Relaxed point defects in SrNb2O4 (Pmmn)

Each is one defect in a periodic cell, named by the atoms that it adds and removes. Nearby atoms may have rearranged, and its site needn't be the most stable one. Unless it was free, the lattice is the bulk crystal's, which may come from another functional.

Sr in place of one Nb atom (Nb31O64Sr17, charge -2, atomic moments summing to 0.8 μB), loosely relaxed in r2SCAN:
112
Lattice="-5.8791 0 10.178 -5.8791 0 -10.178 0 -12.5471 0" pbc="T T T"
Nb -5.9 -9.416 -8.467
Nb -5.868 -3.142 -6.834
Sr -7.351 -6.257 -6.088
Sr -7.351 -0.027 -6.088
Nb -7.397 -9.415 -5.889
Sr -4.411 -9.415 -5.903
O -5.869 -4.476 -5.124
O -5.869 -1.808 -5.123
O -6.062 -10.843 -4.91
O -6.062 -7.988 -4.91
Nb -7.346 -3.142 -4.27
Nb -4.409 -3.142 -4.28
Sr -4.408 -12.459 -4.089
Sr -4.407 -6.372 -4.089
Nb -8.835 -9.416 -3.335
Nb -5.969 -9.415 -3.299
Nb -2.849 -9.415 -3.303
O -7.346 -4.445 -2.599
O -4.408 -4.447 -2.577
O -7.346 -1.839 -2.599
O -4.408 -1.836 -2.577
O -10.288 -10.74 -2.476
O -7.393 -10.722 -2.472
O -4.409 -10.709 -2.478
O -10.288 -8.092 -2.476
O -7.394 -8.109 -2.471
O -4.409 -8.121 -2.478
Nb -8.824 -3.142 -1.742
Nb -5.866 -3.142 -1.742
Nb -2.951 -3.142 -1.742
Sr -7.334 -6.234 -0.999
Sr -1.483 -6.235 -0.999
Sr -7.335 -0.05 -0.999
Sr -1.482 -0.049 -0.999
Nb -10.288 -9.416 -0.826
Nb -7.365 -9.416 -0.794
Nb -4.409 -9.416 -0.82
Nb -1.453 -9.416 -0.793
O -8.8 -10.779 0
O -5.884 -10.766 0.032
O -2.936 -10.766 0.032
O -0.017 -10.78 0
O -8.8 -8.053 0
O -5.883 -8.066 0.032
O -2.935 -8.066 0.032
O -0.017 -8.051 -0.001
O -8.818 -4.476 -0.035
O -5.863 -4.484 -0.027
O -2.954 -4.483 -0.027
O -8.818 -1.808 -0.035
O -5.862 -1.8 -0.027
O -2.954 -1.8 -0.027
Nb -10.288 -3.142 0.812
Nb -7.344 -3.142 0.82
Nb -4.409 -3.142 0.817
Nb -1.473 -3.142 0.82
Sr -10.288 -12.5 0.938
Sr -10.288 -6.331 0.938
Sr -4.409 -12.478 1.026
Sr -4.409 -6.353 1.026
Nb -8.798 -9.416 1.71
Nb -5.885 -9.416 1.747
Nb -2.935 -9.416 1.746
O -10.286 -10.763 2.415
O -10.285 -8.069 2.415
O -10.288 -4.444 2.506
O -7.346 -4.442 2.488
O -4.409 -4.445 2.519
O -1.471 -4.442 2.489
O -10.287 -1.84 2.506
O -7.345 -1.841 2.488
O -4.408 -1.838 2.519
O -1.471 -1.841 2.489
O -7.326 -10.72 2.564
O -4.41 -10.725 2.612
O -1.494 -10.719 2.564
O -7.326 -8.111 2.564
O -4.41 -8.106 2.612
O -1.494 -8.112 2.564
Nb -8.828 -3.142 3.343
Nb -5.87 -3.142 3.351
Nb -2.947 -3.142 3.351
Sr -7.345 -6.257 4.089
Sr -7.345 -0.027 4.089
Nb -7.301 -9.415 4.289
Nb -4.409 -9.416 4.283
O -5.852 -10.775 5.134
O -2.968 -10.775 5.134
O -5.851 -8.056 5.134
O -2.968 -8.056 5.134
O -8.826 -4.476 5.054
O -5.869 -4.48 5.061
O -2.948 -4.48 5.062
O -8.826 -1.808 5.054
O -5.869 -1.804 5.061
O -2.948 -1.804 5.062
O -8.632 -10.841 5.267
O -8.632 -7.989 5.267
Nb -7.35 -3.142 5.908
Nb -4.409 -3.142 5.905
Sr -4.41 -12.49 6.104
Sr -4.41 -6.341 6.105
Nb -5.862 -9.416 6.843
O -7.35 -4.445 7.579
O -4.408 -4.444 7.61
O -7.349 -1.839 7.579
O -4.408 -1.84 7.61
O -7.304 -10.722 7.706
O -7.303 -8.109 7.706
Nb -5.872 -3.142 8.436
O -5.878 -4.476 10.142
O -5.877 -1.808 10.142

Sr in place of one O atom (Nb32O63Sr17, charge +2), loosely relaxed in r2SCAN:
112
Lattice="-5.8791 0 10.178 -5.8791 0 -10.178 0 -12.5471 0" pbc="T T T"
O -5.897 -10.734 -10.142
Nb -5.873 -9.386 -8.436
O -4.453 -4.474 -7.686
O -7.345 -10.66 -7.599
O -4.4 -10.692 -7.587
O -7.29 -8.039 -7.611
O -4.388 -8.037 -7.579
O -7.338 -4.42 -7.642
Nb -5.896 -3.082 -6.826
Sr -7.359 -0.016 -6.091
Sr -5.007 -6.179 -6.01
Nb -7.342 -9.366 -5.898
Nb -4.403 -9.422 -5.909
O -8.819 -10.718 -5.083
O -5.893 -10.742 -5.071
O -2.964 -8.011 -5.071
O -3.011 -4.603 -5.147
O -2.965 -1.85 -5.117
O -5.873 -1.763 -5.12
O -5.868 -8.119 -5.03
O -8.833 -8.045 -5.028
Nb -4.455 -3.164 -4.286
Nb -7.367 -3.099 -4.286
Sr -4.415 -12.504 -4.089
Nb -8.813 -9.421 -3.354
Nb -5.885 -9.42 -3.354
Nb -2.935 -9.42 -3.358
Sr -3.143 -6.248 -3.273
O -1.489 -4.526 -2.551
O -7.378 -4.37 -2.633
O -4.484 -4.449 -2.566
O -7.359 -1.792 -2.624
O -4.413 -1.845 -2.588
O -10.306 -10.71 -2.5
O -7.348 -10.728 -2.535
O -4.402 -10.721 -2.494
O -1.463 -10.689 -2.516
O -10.281 -8.117 -2.457
O -7.355 -8.148 -2.529
O -4.417 -8.119 -2.505
O -1.497 -8.036 -2.498
Nb -5.893 -3.106 -1.757
Nb -8.844 -3.083 -1.747
Nb -2.972 -3.148 -1.728
Sr -7.322 -6.207 -1.18
Sr -7.338 -0.049 -0.999
Sr -1.483 -0.05 -1.031
Nb -10.278 -9.432 -0.822
Nb -7.345 -9.436 -0.832
Nb -4.406 -9.415 -0.831
Nb -1.467 -9.39 -0.816
Sr -1.343 -6.213 -0.706
O -5.905 -4.453 -0.063
O -8.815 -4.446 -0.065
O -8.804 -10.762 0.032
O -5.874 -10.747 0.036
O -2.919 -10.724 0.035
O -11.726 -8.07 0.035
O -8.775 -8.092 -0.007
O -5.917 -8.087 -0.016
O -2.934 -8.028 0.014
O -2.967 -4.497 -0.01
O -11.72 -4.445 0.001
O -8.835 -1.771 -0.018
O -5.868 -1.789 -0.021
O -2.965 -1.801 -0.029
Sr -10.136 -6.32 0.83
Sr -4.572 -6.316 0.792
Nb -10.291 -3.112 0.813
Nb -7.359 -3.12 0.812
Nb -4.422 -3.14 0.816
Nb -1.481 -3.117 0.832
Sr -10.306 -12.485 1.012
Sr -4.394 -12.481 1.029
Nb -8.794 -9.406 1.73
Nb -5.881 -9.389 1.729
Nb -2.918 -9.365 1.732
O -7.346 -8.099 2.542
O -4.385 -4.496 2.52
O -7.358 -4.448 2.454
O -7.36 -1.862 2.508
O -10.277 -1.828 2.529
O -4.443 -1.844 2.516
O -1.495 -1.791 2.479
O -7.331 -10.694 2.575
O -4.395 -10.659 2.593
O -4.395 -8 2.582
Nb -8.842 -3.169 3.348
Nb -5.881 -3.156 3.351
Nb -2.957 -3.098 3.358
Sr -2.708 -6.277 3.465
Sr -7.188 -6.224 3.97
Sr -7.37 -0.058 4.074
Nb -7.347 -9.384 4.268
Nb -4.414 -9.376 4.267
O -8.796 -10.743 5.106
O -5.895 -10.716 5.112
O -5.885 -8.034 5.132
O -5.858 -4.498 5.072
O -2.959 -4.43 5.068
O -5.911 -1.82 5.06
O -2.975 -1.761 5.059
Nb -7.37 -3.183 5.915
Nb -4.433 -3.117 5.913
Sr -4.427 -12.478 6.082
Sr -4.421 -6.31 6.252
Nb -5.893 -9.386 6.831
O -4.415 -4.407 7.636
O -7.38 -1.872 7.574
O -4.459 -1.811 7.609
Nb -5.891 -3.133 8.449
O -5.888 -1.785 10.149

Sr in place of one O atom (Nb32O63Sr17, charge -2), loosely relaxed in r2SCAN:
112
Lattice="-5.8791 0 10.178 -5.8791 0 -10.178 0 -12.5471 0" pbc="T T T"
O -5.884 -10.751 -10.146
Nb -5.857 -9.401 -8.428
O -4.484 -4.451 -7.679
O -7.331 -10.695 -7.599
O -4.386 -10.718 -7.58
O -7.276 -8.062 -7.6
O -4.382 -8.061 -7.567
Nb -5.942 -3.071 -6.843
Sr -7.346 -0.047 -6.072
Sr -5.18 -6.074 -6.006
Nb -7.324 -9.386 -5.897
Nb -4.387 -9.434 -5.904
O -5.879 -10.769 -5.066
O -8.805 -10.735 -5.076
O -2.936 -8.056 -5.052
O -2.978 -4.564 -5.129
O -5.869 -1.773 -5.111
O -5.844 -8.144 -5.025
O -8.814 -8.05 -5.037
Nb -7.36 -3.164 -4.334
Nb -4.429 -3.155 -4.253
Sr -4.399 -12.533 -4.092
Nb -8.801 -9.421 -3.352
Nb -2.921 -9.438 -3.352
Nb -5.869 -9.437 -3.349
Sr -3.214 -6.23 -3.313
O -1.495 -4.515 -2.553
O -7.39 -4.397 -2.623
O -7.349 -1.8 -2.634
O -10.287 -10.72 -2.497
O -7.343 -10.74 -2.533
O -4.394 -10.749 -2.486
O -7.338 -8.152 -2.524
O -10.262 -8.106 -2.463
O -4.407 -8.139 -2.503
O -1.489 -8.032 -2.498
O -4.455 -4.436 -2.511
O -4.418 -1.809 -2.532
Nb -8.843 -3.087 -1.762
Nb -5.897 -3.108 -1.769
Nb -2.969 -3.124 -1.714
Sr -7.355 -6.206 -1.163
Sr -7.331 -0.068 -1.013
Sr -1.485 -0.054 -1.017
Nb -10.267 -9.428 -0.817
Nb -7.338 -9.442 -0.822
Nb -4.389 -9.43 -0.824
Nb -1.447 -9.392 -0.805
Sr -1.343 -6.202 -0.716
O -5.924 -4.464 -0.06
O -8.827 -4.446 -0.066
O -8.794 -10.776 0.03
O -5.87 -10.766 0.033
O -2.904 -10.747 0.037
O -11.715 -8.065 0.043
O -8.769 -8.093 0.005
O -5.906 -8.089 -0.014
O -2.92 -8.037 0.026
O -2.974 -4.49 -0.007
O -11.729 -4.433 -0.009
O -8.834 -1.751 -0.034
O -5.881 -1.778 -0.019
O -2.978 -1.769 -0.023
Sr -4.566 -6.307 0.789
Nb -10.297 -3.097 0.809
Nb -7.38 -3.115 0.815
Nb -4.439 -3.134 0.821
Nb -1.49 -3.093 0.823
Sr -10.138 -6.3 0.89
Sr -10.293 -12.492 1.003
Sr -4.395 -12.491 1.027
Nb -8.789 -9.416 1.739
Nb -5.869 -9.4 1.739
Nb -2.898 -9.384 1.743
O -7.337 -8.106 2.547
O -4.41 -4.509 2.508
O -7.399 -4.437 2.463
O -1.485 -4.415 2.482
O -10.265 -1.78 2.519
O -7.374 -1.841 2.5
O -4.471 -1.814 2.522
O -1.54 -1.735 2.451
O -7.322 -10.713 2.567
O -4.384 -10.682 2.597
O -4.38 -8.011 2.575
Nb -5.9 -3.148 3.343
Nb -2.973 -3.087 3.334
Sr -2.674 -6.259 3.433
Nb -8.885 -3.135 3.373
Sr -7.258 -6.214 3.969
Sr -7.367 -0.068 4.066
Nb -7.336 -9.398 4.275
Nb -4.398 -9.381 4.268
O -3.009 -4.458 5.037
O -2.987 -1.748 5.049
O -8.786 -10.77 5.11
O -5.883 -10.733 5.109
O -5.873 -8.029 5.126
O -5.876 -4.502 5.065
O -8.823 -1.801 5.059
O -5.901 -1.793 5.059
Nb -7.369 -3.161 5.912
Nb -4.436 -3.114 5.896
Sr -4.422 -12.486 6.072
Sr -4.415 -6.298 6.218
Nb -5.875 -9.387 6.835
O -4.424 -4.408 7.623
O -7.373 -1.842 7.575
O -4.447 -1.795 7.601
O -7.325 -10.703 7.668
Nb -5.888 -3.119 8.439
O -5.881 -1.75 10.139

Sr in place of one O atom (Nb32O63Sr17, charge +1, atomic moments summing to 0.8 μB), loosely relaxed in r2SCAN:
112
Lattice="-5.8791 0 10.178 -5.8791 0 -10.178 0 -12.5471 0" pbc="T T T"
Nb -5.874 -9.377 -8.431
O -4.45 -4.455 -7.698
O -7.344 -10.656 -7.593
O -4.405 -10.685 -7.586
O -7.293 -8.027 -7.596
O -4.39 -8.031 -7.571
O -7.315 -4.444 -7.649
Nb -5.891 -3.048 -6.862
Sr -5.269 -6.09 -6.08
Sr -7.351 -0.033 -6.087
Nb -7.341 -9.363 -5.893
Nb -4.402 -9.414 -5.904
O -8.817 -10.718 -5.081
O -5.892 -10.743 -5.07
O -2.95 -8.036 -5.061
O -2.998 -4.586 -5.144
O -5.857 -1.772 -5.119
O -2.959 -1.847 -5.119
O -5.861 -8.121 -5.02
O -8.835 -8.041 -5.031
Nb -4.462 -3.192 -4.251
Nb -7.324 -3.136 -4.284
Sr -4.41 -12.527 -4.094
Nb -8.816 -9.418 -3.353
Nb -5.885 -9.426 -3.352
Nb -2.938 -9.427 -3.356
Sr -3.222 -6.238 -3.32
O -1.488 -4.527 -2.56
O -7.366 -4.382 -2.609
O -7.345 -1.797 -2.627
O -4.401 -1.841 -2.569
O -10.307 -10.708 -2.5
O -7.354 -10.729 -2.532
O -4.405 -10.733 -2.491
O -1.462 -10.69 -2.511
O -10.284 -8.113 -2.458
O -7.355 -8.15 -2.524
O -4.421 -8.131 -2.498
O -1.506 -8.039 -2.504
O -10.283 -4.413 -2.543
O -4.464 -4.449 -2.506
Nb -8.831 -3.085 -1.752
Nb -5.882 -3.107 -1.743
Nb -2.96 -3.145 -1.718
Sr -7.327 -6.203 -1.17
Sr -7.327 -0.059 -1.002
Sr -1.484 -0.058 -1.026
Nb -10.282 -9.426 -0.82
Nb -7.347 -9.437 -0.827
Nb -4.407 -9.423 -0.829
Nb -1.469 -9.386 -0.814
Sr -1.344 -6.202 -0.745
O -5.903 -4.458 -0.051
O -8.808 -4.446 -0.065
O -8.806 -10.758 0.033
O -5.875 -10.753 0.041
O -2.916 -10.725 0.041
O -0.021 -10.727 0.038
O -11.729 -8.062 0.035
O -8.778 -8.089 -0.004
O -5.917 -8.092 -0.014
O -2.935 -8.029 0.015
O -2.958 -4.505 -0.005
O -11.712 -4.446 -0.01
O -8.823 -1.762 -0.028
O -5.86 -1.783 -0.01
O -2.96 -1.796 -0.024
Sr -10.135 -6.303 0.843
Sr -4.572 -6.311 0.774
Nb -10.28 -3.101 0.802
Nb -7.355 -3.118 0.817
Nb -4.413 -3.142 0.823
Nb -1.471 -3.118 0.826
Sr -10.304 -12.483 1.002
Sr -4.386 -12.494 1.039
Nb -8.798 -9.401 1.735
Nb -5.885 -9.392 1.732
Nb -2.916 -9.364 1.738
O -7.346 -8.099 2.549
O -4.377 -4.506 2.516
O -7.363 -4.448 2.46
O -7.346 -1.861 2.512
O -10.232 -1.797 2.505
O -4.432 -1.848 2.525
O -1.519 -1.767 2.453
O -7.335 -10.698 2.576
O -4.395 -10.661 2.595
O -4.403 -8.005 2.576
Sr -2.772 -6.27 3.439
Nb -8.854 -3.157 3.354
Nb -5.873 -3.162 3.354
Nb -2.933 -3.105 3.357
Sr -7.243 -6.214 3.987
Sr -7.369 -0.074 4.078
Nb -7.348 -9.39 4.27
Nb -4.416 -9.377 4.269
O -8.798 -10.748 5.106
O -5.893 -10.721 5.113
O -5.888 -8.036 5.129
O -5.853 -4.508 5.07
O -2.944 -4.454 5.069
O -5.893 -1.821 5.061
O -2.958 -1.77 5.055
Nb -7.366 -3.181 5.912
Nb -4.412 -3.126 5.91
Sr -4.415 -12.491 6.078
Sr -4.426 -6.303 6.244
Nb -5.895 -9.386 6.831
O -7.368 -1.867 7.573
O -4.445 -1.812 7.602
Nb -5.879 -3.133 8.441
O -5.88 -1.778 10.137

Sr in place of one O atom (Nb32O63Sr17, charge -1, atomic moments summing to 0.8 μB), loosely relaxed in r2SCAN:
112
Lattice="-5.8791 0 10.178 -5.8791 0 -10.178 0 -12.5471 0" pbc="T T T"
O -5.888 -10.742 -10.147
Nb -5.86 -9.396 -8.43
O -4.471 -4.451 -7.685
O -7.334 -10.684 -7.598
O -4.391 -10.709 -7.582
O -7.278 -8.056 -7.6
O -4.384 -8.059 -7.567
Nb -5.917 -3.065 -6.855
Sr -7.349 -0.042 -6.076
Sr -5.176 -6.085 -6.004
Nb -7.327 -9.38 -5.894
Nb -4.392 -9.433 -5.902
O -5.884 -10.764 -5.066
O -8.807 -10.731 -5.077
O -2.939 -8.055 -5.052
O -2.989 -4.563 -5.137
O -5.87 -1.776 -5.117
O -5.847 -8.142 -5.023
O -8.816 -8.048 -5.034
Nb -7.358 -3.151 -4.314
Nb -4.44 -3.163 -4.262
Sr -4.407 -12.532 -4.093
Nb -8.802 -9.42 -3.352
Nb -2.926 -9.437 -3.351
Nb -5.873 -9.435 -3.348
Sr -3.218 -6.236 -3.313
O -1.499 -4.517 -2.556
O -7.391 -4.39 -2.617
O -7.354 -1.801 -2.628
O -10.291 -10.714 -2.5
O -7.345 -10.737 -2.531
O -4.396 -10.747 -2.485
O -7.34 -8.153 -2.523
O -10.265 -8.108 -2.463
O -4.41 -8.138 -2.501
O -1.493 -8.034 -2.499
O -4.462 -4.439 -2.519
O -4.42 -1.821 -2.547
Nb -8.845 -3.085 -1.757
Nb -5.898 -3.11 -1.762
Nb -2.972 -3.131 -1.719
Sr -7.343 -6.207 -1.167
Sr -7.33 -0.064 -1.01
Sr -1.484 -0.054 -1.02
Nb -10.269 -9.427 -0.819
Nb -7.338 -9.44 -0.822
Nb -4.394 -9.428 -0.822
Nb -1.454 -9.39 -0.809
Sr -1.34 -6.201 -0.73
O -5.916 -4.465 -0.058
O -8.824 -4.447 -0.066
O -8.797 -10.77 0.029
O -5.87 -10.763 0.038
O -2.908 -10.741 0.037
O -11.717 -8.066 0.04
O -8.77 -8.092 0.003
O -5.907 -8.089 -0.01
O -2.921 -8.034 0.023
O -2.969 -4.493 -0.009
O -11.727 -4.436 -0.009
O -8.831 -1.754 -0.031
O -5.875 -1.78 -0.019
O -2.974 -1.776 -0.026
Sr -4.562 -6.31 0.789
Nb -10.291 -3.1 0.805
Nb -7.37 -3.118 0.812
Nb -4.432 -3.136 0.818
Nb -1.485 -3.098 0.823
Sr -10.133 -6.303 0.883
Sr -10.297 -12.488 0.999
Sr -4.393 -12.491 1.028
Nb -8.792 -9.413 1.738
Nb -5.871 -9.397 1.74
Nb -2.902 -9.379 1.74
O -4.4 -4.503 2.51
O -7.386 -4.446 2.457
O -1.475 -4.414 2.496
O -10.254 -1.786 2.51
O -7.366 -1.844 2.497
O -4.461 -1.826 2.522
O -1.534 -1.747 2.455
O -7.326 -10.708 2.571
O -4.385 -10.676 2.596
O -7.34 -8.105 2.552
O -4.382 -8.009 2.578
Nb -5.898 -3.152 3.345
Nb -2.963 -3.089 3.347
Sr -2.678 -6.259 3.441
Nb -8.868 -3.143 3.355
Sr -7.258 -6.214 3.974
Sr -7.366 -0.069 4.068
Nb -7.339 -9.397 4.277
Nb -4.4 -9.379 4.269
O -3.001 -4.448 5.048
O -8.789 -10.767 5.109
O -5.884 -10.729 5.11
O -5.875 -8.029 5.128
O -5.877 -4.503 5.068
O -8.831 -1.812 5.05
O -5.904 -1.798 5.061
O -2.983 -1.755 5.056
Nb -7.375 -3.164 5.911
Nb -4.438 -3.114 5.901
Sr -4.421 -12.485 6.078
Sr -4.412 -6.299 6.226
Nb -5.88 -9.386 6.835
O -4.425 -4.407 7.625
O -7.377 -1.847 7.573
O -4.451 -1.8 7.604
O -7.328 -10.699 7.667
Nb -5.892 -3.122 8.439
O -5.881 -1.758 10.139

Nb in place of one Sr atom (Nb33O64Sr15, charge +1, atomic moments summing to 1.7 μB), loosely relaxed in r2SCAN:
112
Lattice="-5.8791 0 10.178 -5.8791 0 -10.178 0 -12.5471 0" pbc="T T T"
O -5.874 -8.114 -10.136
Nb -5.888 -9.472 -8.442
O -4.408 -8.179 -7.592
O -7.321 -8.13 -7.617
Nb -5.874 -3.082 -6.833
Sr -7.346 -6.214 -6.116
Sr -7.362 -0.049 -6.085
Nb -4.404 -9.462 -5.915
Nb -7.348 -9.417 -5.906
O -5.892 -10.768 -5.058
O -2.924 -10.765 -5.055
O -8.812 -10.739 -5.063
O -8.799 -8.068 -5.063
O -5.874 -8.093 -5.08
O -2.941 -8.092 -5.077
O -5.858 -4.457 -5.144
O -5.87 -1.781 -5.112
Nb -7.343 -3.134 -4.269
Nb -4.404 -3.127 -4.28
Sr -4.416 -12.497 -4.059
Sr -4.412 -6.33 -4.09
Nb -5.887 -9.419 -3.35
Nb -2.926 -9.415 -3.352
Nb -8.807 -9.411 -3.349
O -7.343 -4.443 -2.606
O -4.397 -4.436 -2.582
O -7.346 -1.84 -2.595
O -4.402 -1.84 -2.572
O -10.283 -10.714 -2.505
O -7.347 -10.717 -2.516
O -4.402 -10.712 -2.487
O -1.468 -10.715 -2.527
O -10.288 -8.117 -2.479
O -7.346 -8.118 -2.514
O -4.405 -8.114 -2.499
O -1.464 -8.12 -2.506
Nb -8.819 -3.139 -1.747
Nb -5.865 -3.139 -1.745
Nb -2.941 -3.13 -1.744
Sr -7.365 -6.225 -1.004
Sr -1.429 -6.216 -1.005
Sr -7.445 -0.055 -0.954
Sr -1.51 -0.055 -1.035
Nb -10.28 -9.443 -0.824
Nb -7.354 -9.425 -0.817
Nb -4.407 -9.412 -0.825
Nb -1.461 -9.44 -0.818
O -8.854 -10.787 0.047
O -2.934 -10.756 0.029
O -5.89 -10.746 0.026
O -8.824 -8.097 0.041
O -5.895 -8.073 0.022
O -2.907 -8.081 0.022
O -8.84 -4.462 -0.021
O -5.866 -4.484 -0.034
O -2.922 -4.462 -0.031
O -11.737 -4.419 -0.02
O -8.805 -1.816 -0.043
O -5.871 -1.806 -0.036
O -2.958 -1.789 -0.031
O -11.687 -1.637 0.03
O -11.694 -10.889 0.059
Nb -10.274 -3.074 0.802
Nb -7.342 -3.136 0.815
Nb -4.406 -3.14 0.809
Nb -1.467 -3.093 0.824
Sr -4.435 -12.494 1.006
Sr -10.291 -6.327 1.048
Sr -4.397 -6.329 0.981
Nb -10.614 -12.498 1.175
Nb -8.803 -9.462 1.73
Nb -5.885 -9.404 1.737
Nb -2.931 -9.411 1.738
O -10.301 -1.633 2.435
O -10.27 -10.892 2.512
O -10.289 -4.363 2.501
O -7.369 -4.426 2.488
O -4.401 -4.445 2.509
O -1.44 -4.413 2.476
O -7.321 -1.832 2.48
O -4.407 -1.844 2.514
O -1.494 -1.814 2.495
O -7.321 -10.715 2.567
O -4.408 -10.7 2.594
O -1.498 -10.722 2.578
O -7.371 -8.122 2.564
O -4.403 -8.099 2.591
Nb -8.818 -3.087 3.342
Nb -5.865 -3.141 3.343
Nb -2.946 -3.137 3.345
Sr -7.345 -6.218 4.072
Sr -7.351 -0.049 4.059
Nb -7.346 -9.416 4.269
Nb -4.408 -9.4 4.263
O -8.831 -4.455 5.038
O -5.884 -10.743 5.111
O -5.892 -8.066 5.116
O -5.872 -4.477 5.059
O -2.941 -4.476 5.055
O -8.82 -1.783 5.061
O -5.865 -1.799 5.052
O -2.951 -1.807 5.057
Nb -7.345 -3.13 5.905
Nb -4.407 -3.139 5.902
Sr -4.413 -12.492 6.087
Sr -4.404 -6.33 6.103
Nb -5.884 -9.412 6.826
O -7.331 -4.419 7.588
O -4.418 -4.432 7.616
O -7.34 -1.827 7.563
O -4.393 -1.83 7.593
Nb -5.859 -3.1 8.434

Nb in place of one Sr atom (Nb33O64Sr15, charge +3), loosely relaxed in r2SCAN:
112
Lattice="-5.8791 0 10.178 -5.8791 0 -10.178 0 -12.5471 0" pbc="T T T"
O -5.864 -8.143 -10.123
Nb -5.895 -9.527 -8.45
O -7.312 -4.396 -7.694
O -7.31 -8.156 -7.622
O -4.415 -8.249 -7.612
Nb -5.875 -3.062 -6.816
Sr -7.357 -6.222 -6.126
Sr -7.361 -0.048 -6.078
Nb -4.415 -9.497 -5.923
Nb -7.353 -9.422 -5.91
O -8.819 -10.729 -5.063
O -8.802 -8.066 -5.063
O -5.871 -8.11 -5.092
O -2.957 -8.111 -5.094
O -5.867 -4.446 -5.14
O -5.88 -1.791 -5.095
O -2.945 -1.79 -5.094
O -5.901 -10.769 -5.048
O -2.926 -10.768 -5.049
Nb -7.35 -3.135 -4.257
Nb -4.412 -3.13 -4.268
Sr -4.412 -12.5 -4.055
Sr -4.412 -6.334 -4.089
Nb -8.812 -9.408 -3.35
Nb -5.893 -9.416 -3.353
Nb -2.93 -9.415 -3.355
O -7.368 -4.41 -2.571
O -4.411 -4.432 -2.57
O -7.348 -1.837 -2.602
O -4.412 -1.848 -2.563
O -10.294 -10.709 -2.519
O -7.35 -10.707 -2.524
O -4.412 -10.704 -2.489
O -1.475 -10.706 -2.526
O -10.292 -8.123 -2.469
O -7.356 -8.126 -2.499
O -4.414 -8.122 -2.503
O -1.471 -8.123 -2.502
Nb -8.833 -3.086 -1.738
Nb -5.871 -3.132 -1.731
Nb -2.951 -3.132 -1.731
Sr -7.4 -6.219 -0.989
Sr -1.423 -6.217 -0.99
Sr -7.317 -0.052 -1.01
Sr -1.506 -0.049 -1.011
Nb -10.292 -9.468 -0.83
Nb -7.365 -9.446 -0.82
Nb -4.418 -9.41 -0.827
Nb -1.463 -9.444 -0.818
O -11.669 -10.918 0.035
O -8.934 -10.934 0.04
O -5.887 -10.749 0.027
O -2.942 -10.747 0.025
O -5.917 -8.086 0.023
O -2.91 -8.086 0.021
O -5.898 -4.452 -0.022
O -2.926 -4.452 -0.021
O -11.729 -4.382 -0.006
O -8.852 -4.383 -0.006
O -5.859 -1.799 -0.021
O -2.965 -1.799 -0.022
O -11.689 -1.622 0.022
O -8.887 -1.624 0.026
O -8.838 -8.147 0.058
Nb -7.352 -3.081 0.835
Nb -4.411 -3.139 0.821
Nb -1.472 -3.08 0.835
Nb -10.29 -3.021 0.821
Nb -10.296 -12.534 1.003
Sr -4.412 -12.489 1.038
Sr -4.412 -6.329 0.974
Sr -10.291 -6.338 1.081
Nb -8.817 -9.531 1.73
Nb -5.891 -9.409 1.739
Nb -2.933 -9.41 1.733
O -10.295 -1.566 2.448
O -10.291 -11.007 2.473
O -7.392 -4.396 2.485
O -4.413 -4.44 2.513
O -10.291 -4.317 2.498
O -4.413 -1.854 2.527
O -7.323 -1.816 2.505
O -1.501 -1.815 2.506
O -7.307 -10.73 2.576
O -4.413 -10.682 2.598
O -1.52 -10.732 2.577
O -7.402 -8.158 2.553
O -4.414 -8.102 2.585
Nb -8.827 -3.062 3.363
Nb -5.874 -3.139 3.355
Nb -2.949 -3.139 3.352
Sr -7.347 -6.221 4.052
Sr -7.345 -0.048 4.097
Nb -7.352 -9.421 4.266
Nb -4.414 -9.39 4.262
O -8.837 -4.446 5.038
O -5.887 -10.727 5.115
O -5.904 -8.067 5.114
O -5.88 -4.47 5.066
O -2.945 -4.468 5.067
O -5.87 -1.816 5.063
O -2.955 -1.818 5.064
Nb -7.352 -3.135 5.92
Nb -4.412 -3.14 5.912
Sr -4.413 -12.483 6.078
Sr -4.412 -6.329 6.119
Nb -5.893 -9.406 6.826
O -7.335 -4.411 7.606
O -4.414 -4.405 7.639
O -7.355 -1.835 7.576
O -4.413 -1.824 7.589
Nb -5.87 -3.085 8.441
